Relaxed structures from a DFT study of interstitial F in amorphous In-Zn oxide (In:Zn = 1:5)

They can include metastable forms and reference structures, such as a clean host or a free molecule. Learned potentials proposed many of the starting structures, and made any amorphous part.

A periodic cell (FIn12O78Zn60, charge -1), relaxed in r2SCAN:
151
Lattice="12.2896 0 0 0 12.2896 0 0 0 12.2896" pbc="T T T"
Zn 9.538 5.095 0.001
O 3.713 0.756 0.062
Zn 6.807 3.408 0.06
O 0.765 8.013 0.33
O 7.03 1.503 0.433
O 0.381 1.45 0.554
Zn 11.221 8.822 0.618
O 10.408 6.94 0.653
O 9.202 9.636 0.727
O 9.806 0.744 1.025
Zn 2.33 5.056 1.019
O 6.636 7.287 1.005
O 5.301 11.031 1.065
O 5.769 4.571 1.245
Zn 3.342 11.427 1.17
O 2.968 3.238 1.3
Zn 4.649 7.683 1.277
Zn 7.901 8.608 1.568
O 11.685 10.52 1.632
O 0.586 5.585 1.689
Zn 9.796 11.195 1.839
Zn 8.064 1.207 2.005
Zn 11.245 1.548 1.978
O 8.744 5.09 2.008
O 3.264 6.541 2.039
Zn 1.377 7.377 2.042
Zn 1.603 2.065 2.065
F 7.747 11.572 2.087
Zn 4.661 3.422 2.342
Zn 6.959 5.786 2.251
Zn 10.241 6.695 2.508
O 4.814 8.949 2.753
Zn 6.141 10.503 2.758
O 0.423 0.802 3.135
O 11.073 3.126 3.062
O 2.918 11.211 3.054
Zn 0.176 4.753 3.413
O 1.267 8.732 3.404
O 7.482 9.052 3.365
O 4.736 1.836 3.474
Zn 3.117 9.31 3.496
Zn 11.895 9.947 3.499
O 10.536 8.442 3.648
O 8.237 2.056 3.654
In 9.306 3.961 3.716
O 1.474 3.155 3.751
O 9.984 11.44 3.781
Zn 3.405 6.021 3.942
Zn 4.221 12.284 4.017
O 10.688 5.659 4.058
Zn 5.714 8.042 4.141
Zn 9.115 9.765 4.147
O 4.445 4.429 4.171
Zn 1.456 11.921 4.194
O 6.015 11.704 4.333
O 6.811 6.387 4.395
Zn 6.522 1.415 4.508
Zn 12.193 2.248 4.501
O 1.532 5.755 4.598
Zn 9.383 0.643 4.801
In 3.208 2.737 4.833
Zn 1.601 7.679 5.004
O 3.591 7.764 4.966
Zn 10.924 7.312 5.196
O 2.853 0.636 5.305
O 0.227 10.759 5.252
In 6.131 4.667 5.483
O 8.322 4.066 5.696
O 10.936 1.52 5.756
O 5.973 8.969 5.91
O 7.886 0.599 6.037
O 5.896 2.603 6.012
O 8.619 9.701 6.022
In 7.706 7.761 6.05
In 6.761 11.014 6.225
O 11.553 4.188 6.257
O 0.206 7.527 6.335
Zn 11.742 12.164 6.34
Zn 9.837 5.034 6.527
O 2.269 3.482 6.555
In 0.965 5.283 6.569
O 9.543 6.954 6.557
Zn 4.201 8.671 6.664
Zn 0.597 9.436 6.662
O 2.589 9.792 6.787
Zn 2.758 11.778 6.943
O 5.109 5.598 7.033
O 4.879 11.783 7.126
In 7.811 2.408 7.188
Zn 5.022 1.383 7.335
Zn 11.114 2.688 7.417
O 1.044 0.524 7.534
Zn 3.655 4.545 7.635
Zn 9.41 10.201 7.716
O 10.644 11.644 7.88
O 7.34 7.337 8.137
In 1.924 2.284 8.336
O 2.119 5.573 8.257
O 7.483 10.645 8.253
O 4.029 2.707 8.388
O 9.502 2.293 8.484
O 9.982 5.035 8.545
O 6.58 1.405 8.64
O 7.114 4.061 8.594
Zn 6.21 5.792 8.615
O 4.759 9.011 8.637
O 0.381 9.787 8.563
Zn 2.347 9.559 8.768
O 0.059 3.167 8.931
In 9.27 6.931 8.908
Zn 6.704 8.998 8.94
Zn 4.708 11.018 8.932
Zn 0.198 11.666 8.935
O 2.811 11.461 9.14
Zn 10.047 0.6 9.236
O 9.808 8.894 9.205
Zn 5.717 2.941 9.458
Zn 7.142 12.114 9.503
Zn 11.625 4.911 9.566
Zn 8.737 3.976 9.696
Zn 11.814 8.623 9.829
Zn 1.809 6.288 10.011
O 2.372 8.154 10.026
O 12.107 6.713 10.149
Zn 4.286 7.834 10.168
O 11.738 0.478 10.406
O 5.537 6.375 10.385
O 2.083 1.971 10.451
O 5.614 11.522 10.57
O 8.8 12.102 10.558
O 8.604 6.047 10.745
Zn 2.759 0.056 10.812
O 7.217 9.03 10.881
In 0.089 2.459 11.026
In 9.152 10.014 10.959
O 5.16 3.316 11.205
O 11.29 9.976 11.21
O 2.739 5.299 11.424
Zn 7.137 7.071 11.4
O 8.616 3.342 11.529
O 11.428 4.31 11.48
Zn 4.648 5.157 11.623
Zn 8.816 1.392 11.742
Zn 3.404 2.615 11.774
Zn 2.188 9.005 11.808
Zn 5.674 9.939 11.787
O 4.189 8.671 11.969
O 1.957 10.943 12.068
Zn 12.112 6.184 12.187
In 12.263 11.645 12.242
Zn 5.599 0.369 12.275

A periodic cell (FIn12O78Zn60, charge -1), relaxed in HSE06:
151
Lattice="12.2896 0 0 0 12.2896 0 0 0 12.2896" pbc="T T T"
Zn 9.537 5.117 0.018
O 3.744 0.725 0.073
Zn 6.792 3.428 0.118
O 0.776 8.006 0.314
O 7.024 1.492 0.397
O 0.388 1.455 0.549
Zn 11.228 8.827 0.606
O 10.442 6.96 0.652
O 9.172 9.648 0.721
O 9.796 0.753 1.023
Zn 2.365 5.049 0.998
O 6.647 7.22 1.01
O 5.309 10.991 1.062
Zn 3.356 11.407 1.185
O 2.998 3.24 1.322
Zn 4.677 7.656 1.272
Zn 7.893 8.577 1.547
O 6.042 4.335 1.6
O 11.672 10.529 1.62
O 0.612 5.565 1.676
Zn 9.777 11.202 1.836
Zn 8.05 1.234 1.989
Zn 11.245 1.542 1.965
O 8.855 5.157 2.047
O 3.287 6.511 2.022
Zn 1.394 7.356 2.018
Zn 1.597 2.08 2.067
F 7.728 11.602 2.101
Zn 7.035 5.778 2.337
Zn 4.665 3.383 2.429
Zn 10.267 6.681 2.518
O 4.828 8.922 2.745
Zn 6.147 10.496 2.768
O 0.432 0.795 3.117
O 11.068 3.109 3.062
O 2.939 11.191 3.069
O 7.491 9.043 3.343
Zn 0.187 4.749 3.402
O 1.277 8.714 3.376
Zn 3.133 9.289 3.497
Zn 11.894 9.921 3.483
O 4.699 1.808 3.57
O 8.239 2.06 3.651
In 9.326 3.958 3.723
O 10.536 8.431 3.65
O 1.465 3.145 3.761
O 9.965 11.438 3.775
Zn 3.412 6.011 3.938
O 10.732 5.639 4.081
Zn 5.743 8.056 4.146
Zn 9.117 9.757 4.145
Zn 4.21 12.261 4.086
O 4.41 4.409 4.249
Zn 1.455 11.906 4.175
O 6.833 6.398 4.439
O 6.014 11.687 4.35
Zn 6.529 1.411 4.53
Zn 12.183 2.217 4.479
O 1.545 5.743 4.6
Zn 9.374 0.651 4.794
In 3.169 2.718 4.857
Zn 1.603 7.665 4.978
O 3.591 7.769 4.954
Zn 10.929 7.299 5.199
O 0.223 10.758 5.239
O 2.809 0.626 5.323
In 6.14 4.656 5.469
O 8.334 4.065 5.688
O 10.944 1.512 5.758
O 5.988 8.973 5.913
O 7.885 0.602 6.048
O 5.942 2.615 6.041
O 8.612 9.705 6.02
In 7.722 7.77 6.06
In 6.762 11.02 6.228
O 11.55 4.206 6.312
O 0.223 7.536 6.315
Zn 11.748 12.16 6.342
Zn 9.827 5.046 6.541
In 0.967 5.277 6.548
O 2.26 3.463 6.58
O 9.55 6.968 6.564
Zn 4.203 8.688 6.643
Zn 0.601 9.436 6.649
O 2.59 9.804 6.784
O 5.125 5.587 7.005
Zn 2.748 11.789 6.957
O 4.882 11.82 7.119
In 7.823 2.409 7.201
Zn 5.048 1.415 7.354
Zn 11.13 2.681 7.426
O 1.042 0.549 7.562
Zn 3.657 4.552 7.591
Zn 9.398 10.218 7.714
O 10.641 11.653 7.881
O 7.372 7.352 8.134
O 2.141 5.625 8.192
O 7.473 10.657 8.242
In 1.934 2.288 8.366
O 4.032 2.735 8.414
O 9.509 2.294 8.48
Zn 6.255 5.801 8.546
O 0.367 9.808 8.548
O 7.106 4.055 8.61
O 9.947 5.047 8.559
O 4.779 9.046 8.609
O 6.593 1.415 8.667
Zn 2.325 9.6 8.755
In 9.283 6.943 8.935
Zn 6.72 9.005 8.935
Zn 4.712 11.038 8.912
Zn 0.182 11.685 8.936
O 0.081 3.168 8.955
O 2.822 11.479 9.147
Zn 10.052 0.603 9.243
O 9.774 8.912 9.215
Zn 5.73 2.932 9.491
Zn 7.148 12.11 9.509
Zn 11.579 4.892 9.579
Zn 8.713 3.999 9.722
Zn 11.774 8.666 9.812
Zn 1.691 6.377 9.894
O 2.361 8.191 10.004
O 12.022 6.74 10.098
Zn 4.277 7.915 10.126
O 5.494 6.405 10.281
O 11.748 0.493 10.423
O 2.107 1.976 10.476
O 5.622 11.5 10.561
O 8.806 12.098 10.556
O 8.586 6.057 10.749
Zn 2.751 0.051 10.83
O 7.213 9.006 10.881
In 0.116 2.47 11.035
In 9.136 10.018 10.972
Zn 4.339 5.14 11.079
O 5.14 3.413 11.23
O 11.272 9.997 11.213
O 2.512 5.3 11.344
Zn 7.082 7.035 11.39
O 8.602 3.36 11.547
O 11.435 4.305 11.481
Zn 8.805 1.404 11.743
Zn 3.441 2.563 11.834
Zn 2.19 9.005 11.804
Zn 5.67 9.918 11.775
O 4.189 8.643 11.962
O 1.95 10.947 12.081
Zn 12.124 6.179 12.18
In 12.26 11.648 12.245
Zn 5.628 0.314 12.28
